Relaxed structures from a DFT study of the Si vacancy at the Si core of the Frank partial of vacancy type in SiC (P63mc)

They can include metastable forms and reference structures, such as a clean host or a free molecule. Learned potentials proposed many of the starting structures, and made any amorphous part.

The defect in the perfect supercell (C384Si383, charge +1, net moment 1 μB), relaxed in r2SCAN:
767
Lattice="15.992 -20.1532 0 15.992 20.1532 0 0 0 12.3107" pbc="T T T"
Si 17.77 -17.636 0.002
C 17.769 -15.741 0.001
Si 15.992 -15.116 0.001
C 10.661 -13.227 0
C 15.992 -13.228 0.001
C 21.323 -13.226 0
Si 14.215 -12.596 0
Si 19.546 -12.596 0
C 8.884 -10.702 0
C 14.215 -10.702 0
C 19.546 -10.702 0
Si 10.662 -10.078 0.001
Si 15.992 -10.078 0.001
Si 21.323 -10.078 0.001
C 10.661 -8.19 0
C 15.992 -8.19 0
C 21.322 -8.189 0
Si 7.109 -7.559 0
Si 12.439 -7.559 0
Si 17.769 -7.558 0.001
Si 23.099 -7.558 0
C 7.109 -5.664 -0.001
C 12.438 -5.664 0
C 17.768 -5.664 0
C 23.099 -5.664 0
Si 10.662 -5.039 -0.001
Si 15.992 -5.04 0
Si 21.322 -5.04 -0.001
Si 26.651 -5.04 -0.001
C 10.663 -3.151 0
C 15.992 -3.152 0
C 21.321 -3.151 0
C 26.649 -3.151 0
Si 8.887 -2.519 -0.001
Si 14.216 -2.52 0
Si 19.545 -2.52 0
Si 24.872 -2.519 -0.001
C 8.886 -0.625 0
C 14.216 -0.626 0
C 19.545 -0.626 0
C 24.875 -0.625 0
C 30.201 -0.625 0.002
Si 10.664 -0.001 0
Si 15.992 -0.002 0
Si 21.322 -0.001 0.001
Si 26.65 0 0.001
C 5.335 1.889 -0.001
C 10.663 1.887 0
C 15.992 1.887 0
C 21.322 1.887 0
C 26.652 1.888 0.001
Si 7.111 2.521 0
Si 12.44 2.518 0
Si 17.769 2.518 0
Si 23.099 2.519 0.001
Si 28.429 2.52 0.001
C 7.109 4.414 0
C 12.439 4.413 0
C 17.769 4.412 0
C 23.099 4.413 0
C 28.43 4.414 0.001
Si 5.332 5.039 -0.001
Si 10.662 5.037 -0.001
Si 15.992 5.035 -0.001
Si 21.322 5.036 0
Si 26.652 5.038 0
C 10.661 6.925 0
C 15.992 6.924 0
C 21.323 6.925 0
Si 8.885 7.557 0
Si 14.215 7.554 -0.001
Si 19.546 7.554 -0.001
Si 24.876 7.557 0
C 14.215 9.449 0
C 19.546 9.449 -0.001
C 8.884 9.451 0
Si 10.661 10.074 0
Si 15.992 10.07 0
Si 21.323 10.072 0
C 10.661 11.963 0
Si 12.437 12.593 0
C 12.437 14.489 -0.001
Si 15.993 15.091 0.002
Si 14.202 17.641 0.011
Si 15.103 -17.636 1.541
C 15.103 -15.741 1.54
Si 13.326 -15.116 1.539
Si 18.658 -15.116 1.539
C 13.327 -13.228 1.539
C 18.658 -13.228 1.539
Si 11.55 -12.596 1.539
Si 16.881 -12.596 1.539
C 11.55 -10.702 1.539
C 16.881 -10.702 1.539
C 22.211 -10.701 1.539
Si 7.996 -10.079 1.539
Si 13.327 -10.078 1.539
Si 18.657 -10.078 1.54
C 7.996 -8.19 1.538
C 13.327 -8.19 1.539
C 18.657 -8.19 1.539
C 23.988 -8.189 1.539
Si 9.774 -7.559 1.539
Si 15.104 -7.559 1.539
Si 20.434 -7.558 1.539
Si 25.764 -7.559 1.539
C 9.773 -5.664 1.538
C 15.103 -5.664 1.539
C 20.434 -5.664 1.539
C 25.764 -5.664 1.538
Si 7.996 -5.039 1.538
Si 13.327 -5.04 1.538
Si 18.657 -5.04 1.538
Si 23.986 -5.04 1.538
C 2.861 -3.214 1.532
C 7.998 -3.151 1.538
C 13.327 -3.151 1.539
C 18.657 -3.152 1.539
C 23.985 -3.151 1.539
C 29.308 -3.151 1.54
Si 6.221 -2.517 1.537
Si 11.551 -2.519 1.538
Si 16.88 -2.52 1.538
Si 22.209 -2.52 1.538
Si 27.533 -2.518 1.538
C 6.222 -0.624 1.539
C 11.551 -0.625 1.539
C 16.88 -0.626 1.539
C 22.21 -0.626 1.539
C 27.539 -0.624 1.54
Si 2.689 -0.006 1.542
Si 8 0 1.539
Si 13.328 -0.001 1.539
Si 18.657 -0.002 1.539
Si 23.986 -0.001 1.539
Si 29.315 0.005 1.54
C 2.675 1.894 1.54
C 7.998 1.888 1.539
C 13.327 1.887 1.539
C 18.657 1.887 1.539
C 23.987 1.887 1.539
C 29.317 1.89 1.54
Si 4.45 2.524 1.54
Si 9.775 2.519 1.539
Si 15.104 2.518 1.539
Si 20.434 2.518 1.539
Si 25.764 2.519 1.54
C 4.445 4.416 1.539
C 9.774 4.413 1.539
C 15.104 4.412 1.539
C 20.434 4.412 1.539
C 25.765 4.413 1.539
Si 7.997 5.038 1.539
Si 13.327 5.036 1.538
Si 18.657 5.035 1.538
Si 23.987 5.037 1.539
C 7.997 6.926 1.539
C 13.327 6.924 1.539
C 18.658 6.924 1.539
C 23.988 6.925 1.539
Si 6.22 7.558 1.539
Si 11.55 7.556 1.538
Si 16.88 7.554 1.538
Si 22.211 7.555 1.539
C 16.881 9.448 1.538
C 11.549 9.45 1.539
C 22.211 9.45 1.539
Si 7.996 10.075 1.539
Si 13.326 10.072 1.539
Si 18.658 10.07 1.539
C 13.325 11.961 1.538
C 18.658 11.96 1.538
Si 15.101 12.586 1.538
Si 20.437 12.587 1.539
C 15.1 14.48 1.536
C 20.441 14.481 1.537
Si 13.325 15.112 1.538
Si 18.646 15.097 1.533
C 0.895 -0.439 1.55
C 15.988 -18.259 3.086
Si 17.769 -17.635 3.079
C 17.769 -15.74 3.078
Si 15.992 -15.116 3.078
C 10.661 -13.227 3.078
C 15.992 -13.228 3.078
C 21.323 -13.226 3.078
Si 14.215 -12.596 3.078
Si 19.546 -12.596 3.078
C 8.884 -10.702 3.078
C 14.215 -10.702 3.078
C 19.546 -10.702 3.078
Si 10.662 -10.078 3.078
Si 15.992 -10.078 3.078
Si 21.323 -10.078 3.078
C 10.661 -8.19 3.078
C 15.992 -8.19 3.078
C 21.322 -8.189 3.078
Si 7.109 -7.559 3.078
Si 12.439 -7.559 3.078
Si 17.769 -7.558 3.078
Si 23.099 -7.558 3.078
C 7.108 -5.664 3.077
C 12.438 -5.664 3.077
C 17.768 -5.664 3.078
C 23.099 -5.664 3.077
Si 5.331 -5.039 3.077
Si 10.662 -5.039 3.077
Si 15.992 -5.04 3.077
Si 21.321 -5.04 3.077
Si 26.651 -5.04 3.077
C 5.342 -3.151 3.082
C 10.663 -3.151 3.078
C 15.992 -3.152 3.078
C 21.321 -3.151 3.078
C 26.648 -3.151 3.078
Si 3.555 -2.503 3.093
Si 8.887 -2.519 3.077
Si 14.216 -2.52 3.077
Si 19.545 -2.52 3.077
Si 24.872 -2.519 3.077
C 3.562 -0.62 3.086
C 8.886 -0.625 3.078
C 14.216 -0.626 3.078
C 19.545 -0.626 3.078
C 24.874 -0.625 3.078
C 30.198 -0.621 3.081
Si 5.339 0.002 3.081
Si 10.664 -0.001 3.078
Si 15.992 -0.002 3.078
Si 21.322 -0.001 3.078
Si 26.65 0.001 3.079
Si 31.975 -0.006 3.099
C 5.335 1.889 3.079
C 10.663 1.887 3.078
C 15.992 1.887 3.078
C 21.322 1.887 3.078
C 26.652 1.888 3.079
Si 7.111 2.521 3.079
Si 12.44 2.518 3.078
Si 17.769 2.518 3.078
Si 23.099 2.519 3.078
Si 28.428 2.521 3.08
C 7.109 4.414 3.078
C 12.439 4.413 3.078
C 17.769 4.412 3.078
C 23.099 4.413 3.078
C 28.43 4.414 3.079
Si 5.332 5.039 3.078
Si 10.662 5.037 3.077
Si 15.992 5.035 3.077
Si 21.322 5.036 3.078
Si 26.652 5.038 3.078
C 10.662 6.925 3.078
C 15.992 6.924 3.078
C 21.323 6.925 3.078
Si 8.885 7.557 3.078
Si 14.215 7.554 3.077
Si 19.546 7.554 3.078
Si 24.876 7.557 3.078
C 14.215 9.449 3.077
C 19.546 9.449 3.078
C 8.884 9.451 3.078
Si 10.661 10.075 3.078
Si 15.992 10.07 3.078
Si 21.323 10.072 3.078
C 10.661 11.963 3.077
C 15.992 11.959 3.077
C 21.323 11.961 3.078
Si 12.437 12.593 3.077
Si 17.769 12.588 3.078
C 12.437 14.489 3.077
C 17.768 14.485 3.076
Si 15.993 15.096 3.064
Si 14.192 17.648 3.068
C 15.889 16.939 3.241
Si 15.1 -17.63 4.623
C 15.102 -15.737 4.619
Si 13.325 -15.114 4.617
Si 18.658 -15.115 4.617
C 13.326 -13.227 4.617
C 18.658 -13.227 4.617
Si 11.549 -12.596 4.617
Si 16.881 -12.596 4.617
C 11.55 -10.702 4.617
C 16.88 -10.702 4.617
C 22.211 -10.701 4.617
Si 7.997 -10.079 4.617
Si 13.327 -10.078 4.617
Si 18.657 -10.078 4.617
C 7.996 -8.19 4.616
C 13.327 -8.19 4.617
C 18.657 -8.19 4.617
C 23.988 -8.189 4.616
Si 9.774 -7.559 4.617
Si 15.104 -7.558 4.617
Si 20.434 -7.558 4.617
Si 25.764 -7.559 4.617
C 9.774 -5.664 4.616
C 15.103 -5.664 4.616
C 20.434 -5.664 4.616
C 25.764 -5.664 4.616
Si 7.997 -5.04 4.616
Si 13.327 -5.04 4.616
Si 18.657 -5.04 4.616
Si 23.986 -5.04 4.616
C 8.001 -3.151 4.617
C 13.327 -3.151 4.616
C 18.657 -3.151 4.617
C 23.986 -3.151 4.617
C 29.306 -3.151 4.623
C 2.669 -3.149 4.62
Si 6.226 -2.517 4.621
Si 11.552 -2.519 4.616
Si 16.88 -2.52 4.616
Si 22.209 -2.52 4.616
Si 27.53 -2.517 4.618
C 0.892 -0.62 4.627
C 6.224 -0.624 4.619
C 11.551 -0.625 4.617
C 16.88 -0.626 4.617
C 22.21 -0.626 4.617
C 27.537 -0.624 4.619
Si 2.669 0.007 4.621
Si 8.001 0.001 4.618
Si 13.328 -0.001 4.617
Si 18.657 -0.002 4.617
Si 23.986 -0.001 4.617
Si 29.313 0.002 4.622
C 2.667 1.891 4.618
C 7.998 1.888 4.617
C 13.327 1.887 4.617
C 18.657 1.887 4.617
C 23.987 1.888 4.617
C 29.316 1.889 4.619
Si 4.445 2.522 4.618
Si 9.775 2.519 4.617
Si 15.104 2.518 4.617
Si 20.434 2.518 4.617
Si 25.763 2.519 4.618
C 4.443 4.415 4.617
C 9.774 4.413 4.617
C 15.104 4.412 4.616
C 20.434 4.412 4.617
C 25.764 4.413 4.617
Si 7.997 5.038 4.617
Si 13.327 5.036 4.616
Si 18.657 5.035 4.616
Si 23.987 5.037 4.617
C 7.997 6.926 4.617
C 13.327 6.925 4.617
C 18.657 6.924 4.617
C 23.988 6.925 4.617
Si 6.22 7.558 4.617
Si 11.55 7.556 4.616
Si 16.881 7.554 4.616
Si 22.211 7.556 4.617
C 16.881 9.449 4.616
C 11.549 9.45 4.616
C 22.212 9.45 4.617
Si 7.996 10.075 4.617
Si 13.326 10.072 4.617
Si 18.658 10.072 4.617
C 13.325 11.961 4.616
C 18.658 11.962 4.616
Si 15.102 12.586 4.618
Si 20.435 12.594 4.617
C 15.099 14.481 4.62
C 20.434 14.49 4.615
Si 13.324 15.113 4.615
Si 18.657 15.115 4.614
Si 16.896 17.65 4.62
C 15.991 -18.264 6.159
Si 17.769 -17.631 6.157
C 17.769 -15.739 6.156
Si 15.992 -15.114 6.157
C 10.661 -13.227 6.156
C 15.992 -13.227 6.156
C 21.323 -13.227 6.156
Si 14.215 -12.596 6.156
Si 19.546 -12.596 6.155
C 8.884 -10.702 6.155
C 14.215 -10.702 6.156
C 19.546 -10.702 6.156
Si 10.662 -10.078 6.156
Si 15.992 -10.078 6.156
Si 21.323 -10.078 6.156
C 10.662 -8.19 6.155
C 15.992 -8.19 6.155
C 21.322 -8.189 6.155
Si 7.108 -7.559 6.155
Si 12.439 -7.558 6.156
Si 17.769 -7.558 6.156
Si 23.099 -7.558 6.155
C 7.108 -5.663 6.154
C 12.439 -5.664 6.155
C 17.768 -5.664 6.155
C 23.098 -5.664 6.155
Si 5.332 -5.039 6.154
Si 10.662 -5.04 6.155
Si 15.992 -5.04 6.155
Si 21.321 -5.04 6.155
Si 26.651 -5.04 6.155
C 10.664 -3.151 6.155
C 15.992 -3.152 6.155
C 21.321 -3.151 6.155
C 26.649 -3.152 6.158
C 5.334 -3.15 6.156
Si 3.559 -2.516 6.158
Si 8.889 -2.519 6.156
Si 14.216 -2.52 6.155
Si 19.544 -2.52 6.155
Si 24.872 -2.519 6.156
C 3.556 -0.623 6.157
C 8.887 -0.625 6.156
C 14.216 -0.626 6.155
C 19.545 -0.626 6.155
C 24.874 -0.625 6.156
C 30.207 -0.624 6.157
Si -0.001 0.002 6.162
Si 5.334 0.002 6.157
Si 10.664 -0.001 6.156
Si 15.993 -0.002 6.156
Si 21.322 -0.001 6.156
Si 26.65 0 6.158
C 5.332 1.889 6.156
C 10.663 1.887 6.155
C 15.992 1.887 6.155
C 21.322 1.887 6.155
C 26.651 1.888 6.157
Si 7.11 2.52 6.156
Si 12.44 2.518 6.156
Si 17.769 2.518 6.156
Si 23.098 2.519 6.156
Si 28.428 2.52 6.158
C 7.108 4.414 6.155
C 12.439 4.413 6.155
C 17.769 4.412 6.155
C 23.099 4.413 6.156
C 28.429 4.414 6.157
Si 5.332 5.039 6.155
Si 10.662 5.037 6.155
Si 15.992 5.036 6.155
Si 21.322 5.036 6.155
Si 26.652 5.038 6.156
C 10.662 6.925 6.155
C 15.992 6.924 6.155
C 21.323 6.925 6.155
Si 8.885 7.557 6.155
Si 14.215 7.555 6.155
Si 19.546 7.555 6.155
Si 24.876 7.557 6.155
C 14.215 9.45 6.155
C 8.884 9.451 6.155
C 19.546 9.45 6.155
Si 10.661 10.075 6.156
Si 15.993 10.072 6.155
Si 21.323 10.074 6.155
C 10.661 11.963 6.155
C 15.993 11.961 6.155
C 21.323 11.964 6.155
Si 12.437 12.594 6.156
Si 17.769 12.594 6.155
C 12.437 14.489 6.155
C 17.769 14.49 6.153
Si 15.992 15.113 6.153
C 15.991 17.002 6.162
Si 14.213 17.635 6.155
Si 15.103 -17.633 7.697
C 15.103 -15.739 7.695
Si 13.326 -15.115 7.695
Si 18.658 -15.114 7.695
C 13.326 -13.227 7.695
C 18.658 -13.227 7.695
Si 11.549 -12.596 7.694
Si 16.881 -12.595 7.695
C 11.55 -10.702 7.694
C 16.881 -10.701 7.695
C 22.211 -10.702 7.694
Si 7.996 -10.078 7.694
Si 13.327 -10.078 7.695
Si 18.657 -10.078 7.695
C 7.996 -8.189 7.694
C 13.327 -8.19 7.694
C 18.657 -8.189 7.694
C 23.987 -8.189 7.694
Si 9.774 -7.558 7.694
Si 15.104 -7.558 7.695
Si 20.434 -7.558 7.695
Si 25.764 -7.559 7.694
C 9.773 -5.664 7.694
C 15.103 -5.664 7.694
C 20.434 -5.664 7.694
C 25.763 -5.664 7.694
Si 7.997 -5.04 7.693
Si 13.327 -5.04 7.694
Si 18.657 -5.04 7.694
Si 23.986 -5.04 7.693
C 7.999 -3.151 7.693
C 13.328 -3.151 7.694
C 18.657 -3.151 7.694
C 23.985 -3.152 7.695
C 29.318 -3.151 7.695
C 2.668 -3.15 7.693
Si 6.223 -2.518 7.693
Si 11.552 -2.519 7.693
Si 16.88 -2.52 7.694
Si 22.208 -2.52 7.694
Si 27.539 -2.519 7.694
C 0.891 -0.624 7.697
C 6.222 -0.624 7.694
C 11.552 -0.625 7.694
C 16.88 -0.626 7.694
C 22.209 -0.626 7.695
C 27.541 -0.625 7.695
Si 2.668 0.003 7.696
Si 7.999 0.001 7.695
Si 13.328 -0.001 7.695
Si 18.657 -0.002 7.695
Si 23.986 -0.001 7.695
Si 29.317 0 7.697
C 2.666 1.89 7.695
C 7.998 1.888 7.694
C 13.328 1.887 7.694
C 18.657 1.887 7.694
C 23.987 1.887 7.695
C 29.318 1.888 7.696
Si 4.444 2.521 7.695
Si 9.775 2.519 7.694
Si 15.104 2.518 7.694
Si 20.434 2.518 7.695
Si 25.763 2.519 7.695
C 4.443 4.415 7.694
C 9.774 4.413 7.694
C 15.104 4.412 7.694
C 20.434 4.412 7.694
C 25.764 4.414 7.695
Si 7.997 5.038 7.694
Si 13.327 5.036 7.694
Si 18.657 5.036 7.694
Si 23.987 5.037 7.694
C 7.996 6.926 7.694
C 13.327 6.925 7.694
C 18.658 6.924 7.694
C 23.988 6.926 7.694
Si 6.219 7.557 7.694
Si 11.55 7.556 7.694
Si 16.881 7.554 7.693
Si 22.211 7.556 7.694
C 16.881 9.449 7.693
C 11.55 9.451 7.694
C 22.211 9.451 7.694
Si 7.996 10.075 7.695
Si 13.327 10.073 7.694
Si 18.658 10.073 7.694
C 13.326 11.963 7.694
C 18.658 11.963 7.693
Si 15.103 12.593 7.694
Si 20.435 12.594 7.694
C 15.104 14.488 7.693
C 20.435 14.49 7.693
Si 13.326 15.113 7.693
Si 18.658 15.114 7.692
Si 16.886 17.637 7.695
C 15.992 -18.266 9.234
Si 17.769 -17.632 9.234
C 17.769 -15.739 9.233
Si 15.992 -15.114 9.233
C 10.661 -13.227 9.233
C 15.992 -13.227 9.234
C 21.323 -13.227 9.233
Si 14.215 -12.596 9.233
Si 19.546 -12.596 9.233
C 8.884 -10.702 9.233
C 14.215 -10.702 9.233
C 19.546 -10.702 9.233
Si 10.662 -10.078 9.233
Si 15.992 -10.078 9.234
Si 21.323 -10.078 9.234
C 10.661 -8.19 9.233
C 15.992 -8.19 9.233
C 21.322 -8.189 9.233
Si 7.108 -7.559 9.233
Si 12.439 -7.558 9.233
Si 17.769 -7.558 9.233
Si 23.099 -7.558 9.233
C 7.108 -5.663 9.232
C 12.438 -5.664 9.233
C 17.768 -5.664 9.233
C 23.099 -5.664 9.233
Si 5.332 -5.039 9.231
Si 10.662 -5.04 9.232
Si 15.992 -5.04 9.233
Si 21.321 -5.04 9.232
Si 26.651 -5.04 9.232
C 5.335 -3.15 9.23
C 10.664 -3.151 9.233
C 15.992 -3.152 9.233
C 21.321 -3.152 9.233
C 26.65 -3.152 9.232
Si 3.559 -2.517 9.227
Si 8.889 -2.519 9.23
Si 14.216 -2.52 9.233
Si 19.544 -2.52 9.233
Si 24.873 -2.519 9.232
C 3.556 -0.623 9.233
C 8.887 -0.625 9.232
C 14.216 -0.626 9.233
C 19.545 -0.626 9.233
C 24.875 -0.625 9.233
C 30.207 -0.625 9.235
Si 0 0 9.234
Si 5.334 0.002 9.233
Si 10.664 -0.001 9.233
Si 15.993 -0.002 9.233
Si 21.322 -0.001 9.234
Si 26.651 0 9.234
C 5.332 1.889 9.233
C 10.663 1.887 9.233
C 15.992 1.887 9.233
C 21.322 1.887 9.233
C 26.652 1.888 9.233
Si 7.11 2.52 9.233
Si 12.44 2.519 9.233
Si 17.769 2.518 9.233
Si 23.099 2.519 9.234
Si 28.428 2.519 9.234
C 7.108 4.414 9.233
C 12.439 4.413 9.233
C 17.769 4.412 9.233
C 23.099 4.413 9.233
C 28.43 4.413 9.234
Si 5.332 5.039 9.233
Si 10.662 5.037 9.232
Si 15.992 5.036 9.232
Si 21.322 5.036 9.233
Si 26.652 5.038 9.233
C 10.662 6.925 9.233
C 15.992 6.924 9.233
C 21.323 6.925 9.233
Si 8.885 7.557 9.233
Si 14.215 7.555 9.232
Si 19.546 7.555 9.232
Si 24.876 7.557 9.233
C 14.215 9.45 9.233
C 19.546 9.45 9.232
C 8.884 9.451 9.233
Si 10.661 10.074 9.233
Si 15.993 10.071 9.232
Si 21.323 10.074 9.233
C 10.661 11.963 9.233
C 15.993 11.959 9.23
C 21.323 11.964 9.232
Si 12.437 12.593 9.233
Si 17.769 12.593 9.232
C 12.437 14.488 9.232
C 17.769 14.489 9.232
Si 15.992 15.111 9.232
C 15.992 17 9.227
Si 14.215 17.633 9.235
Si 15.101 -17.632 10.771
C 15.103 -15.739 10.772
Si 13.326 -15.115 10.772
Si 18.658 -15.115 10.772
C 13.326 -13.227 10.772
C 18.658 -13.227 10.773
Si 11.549 -12.596 10.772
Si 16.881 -12.596 10.772
C 11.55 -10.702 10.772
C 16.881 -10.702 10.772
C 22.211 -10.701 10.772
Si 7.997 -10.079 10.772
Si 13.327 -10.078 10.773
Si 18.657 -10.078 10.773
C 7.996 -8.19 10.771
C 13.327 -8.19 10.772
C 18.657 -8.19 10.772
C 23.988 -8.189 10.772
Si 9.774 -7.559 10.772
Si 15.104 -7.558 10.772
Si 20.434 -7.558 10.772
Si 25.764 -7.559 10.772
C 9.774 -5.664 10.771
C 15.103 -5.664 10.772
C 20.434 -5.664 10.772
C 25.764 -5.664 10.771
Si 7.997 -5.04 10.77
Si 13.327 -5.04 10.771
Si 18.657 -5.04 10.771
Si 23.986 -5.04 10.771
C 2.672 -3.151 10.764
C 8.001 -3.151 10.77
C 13.327 -3.151 10.772
C 18.657 -3.152 10.772
C 23.986 -3.151 10.772
C 29.309 -3.152 10.768
Si 6.227 -2.516 10.764
Si 11.552 -2.519 10.771
Si 16.88 -2.52 10.771
Si 22.209 -2.52 10.771
Si 27.534 -2.519 10.771
C 0.893 -0.625 10.77
C 6.224 -0.623 10.77
C 11.551 -0.625 10.772
C 16.881 -0.626 10.772
C 22.21 -0.626 10.772
C 27.539 -0.625 10.772
Si 2.668 0.005 10.771
Si 8.001 0.001 10.771
Si 13.328 -0.001 10.772
Si 18.657 -0.002 10.772
Si 23.986 -0.001 10.773
Si 29.315 -0.001 10.772
C 2.667 1.89 10.772
C 7.998 1.888 10.771
C 13.327 1.887 10.772
C 18.657 1.887 10.772
C 23.987 1.887 10.772
C 29.317 1.887 10.773
Si 4.444 2.521 10.772
Si 9.775 2.519 10.772
Si 15.104 2.518 10.772
Si 20.434 2.518 10.772
Si 25.764 2.519 10.773
C 4.443 4.414 10.772
C 9.774 4.413 10.772
C 15.104 4.412 10.772
C 20.434 4.412 10.772
C 25.764 4.413 10.772
Si 7.997 5.038 10.771
Si 13.327 5.036 10.771
Si 18.657 5.036 10.771
Si 23.987 5.037 10.772
C 7.997 6.926 10.772
C 13.327 6.925 10.771
C 18.657 6.924 10.771
C 23.988 6.925 10.772
Si 6.22 7.558 10.772
Si 11.549 7.555 10.771
Si 16.881 7.554 10.771
Si 22.211 7.556 10.771
C 11.549 9.45 10.772
C 16.881 9.449 10.771
C 22.212 9.45 10.771
Si 7.996 10.075 10.772
Si 13.325 10.072 10.772
Si 18.658 10.072 10.771
C 13.324 11.959 10.771
C 18.658 11.961 10.77
Si 15.101 12.584 10.768
Si 20.435 12.594 10.771
C 15.099 14.474 10.764
C 20.434 14.489 10.77
Si 13.326 15.112 10.771
Si 18.658 15.113 10.77
Si 16.897 17.641 10.77
C 15.902 16.926 12.156
C 15.99 -18.263 12.309
Si 5.331 -5.039 12.307
C 5.344 -3.151 12.304
Si 3.558 -2.505 12.287
C 3.562 -0.62 12.306
Si 5.339 0.002 12.309
C 15.992 11.958 12.309
C 21.324 11.961 12.309
Si 17.77 12.586 12.308
C 17.769 14.48 12.306
Si 15.984 20.141 12.3
